Relaxed structures from a DFT study of a free-standing (101) film of 8 cation layers cut from tetragonal (P42/nmc) ZrO2; indexed on a 3.6 × 3.6 × 5.2 Å cell, bare

They can include metastable forms, forms that only their symmetry keeps from distorting, and reference structures, such as a clean host or a free molecule. Many lattices were held, and may come from another functional. Learned potentials proposed many of the starting structures, and made any amorphous part.

A film (64 O and 32 Zr atoms), relaxed in r2SCAN+rVV10:
96
Lattice="7.1895 0 0 3.5947 6.3247 0 0 0 36.3" pbc="T T F"
O 3.611 0.247 6.987
O 7.206 0.247 6.987
O 5.39 3.744 7.187
O 8.985 3.744 7.188
Zr 3.596 4.689 7.806
Zr 7.191 4.689 7.806
Zr 1.78 1.429 7.924
Zr 5.374 1.429 7.924
O 3.587 2.32 8.49
O 7.182 2.32 8.49
O 5.399 5.878 8.743
O 8.994 5.878 8.743
O 3.599 4.471 9.894
O 7.194 4.471 9.894
O 1.791 1.688 10.145
O 5.386 1.688 10.145
Zr 3.588 2.584 10.741
Zr 7.182 2.584 10.741
Zr 5.388 5.707 10.801
Zr 8.983 5.707 10.801
O 3.591 0.261 11.377
O 7.186 0.261 11.377
O 5.394 3.813 11.645
O 8.988 3.813 11.645
O 3.595 2.386 12.835
O 7.19 2.386 12.835
O 5.389 5.958 13.133
O 8.984 5.958 13.133
Zr 3.591 0.511 13.713
Zr 7.186 0.511 13.713
Zr 5.389 3.654 13.73
Zr 8.984 3.654 13.73
O 3.592 4.512 14.317
O 7.187 4.512 14.317
O 1.798 1.776 14.607
O 5.392 1.776 14.607
O 3.595 0.329 15.788
O 7.19 0.329 15.788
O 5.39 3.916 16.084
O 8.985 3.916 16.084
Zr 1.795 1.606 16.682
Zr 5.39 1.606 16.682
Zr 3.592 4.777 16.67
Zr 7.187 4.777 16.67
O 3.593 2.465 17.268
O 7.187 2.465 17.268
O 5.392 6.054 17.562
O 8.987 6.054 17.562
O 3.595 4.605 18.742
O 7.19 4.605 18.742
O 1.795 1.87 19.036
O 5.39 1.87 19.036
Zr 3.592 2.729 19.622
Zr 7.187 2.729 19.622
Zr 5.39 5.883 19.635
Zr 8.984 5.883 19.635
O 3.593 0.42 20.22
O 7.187 0.42 20.22
O 5.393 4.006 20.515
O 8.988 4.006 20.515
O 3.596 2.561 21.696
O 7.191 2.561 21.696
O 5.39 6.148 21.986
O 8.985 6.148 21.986
Zr 3.592 0.683 22.573
Zr 7.187 0.683 22.573
Zr 5.389 3.826 22.59
Zr 8.984 3.826 22.59
O 3.592 4.702 23.17
O 7.187 4.703 23.17
O 1.799 1.95 23.467
O 5.394 1.95 23.467
O 3.598 0.523 24.657
O 7.192 0.523 24.657
O 5.389 4.075 24.925
O 8.983 4.075 24.925
Zr 3.59 4.954 25.501
Zr 7.185 4.954 25.501
Zr 1.791 1.752 25.561
Zr 5.385 1.752 25.561
O 3.588 2.649 26.156
O 7.183 2.649 26.156
O 5.397 6.188 26.407
O 8.992 6.188 26.407
O 3.603 4.783 27.559
O 7.198 4.783 27.559
O 1.79 2.016 27.811
O 5.385 2.016 27.811
Zr 3.577 2.907 28.377
Zr 7.172 2.907 28.377
Zr 5.392 5.971 28.494
Zr 8.987 5.971 28.494
O 3.593 0.593 29.113
O 7.188 0.593 29.113
O 5.408 4.089 29.313
O 9.003 4.089 29.313
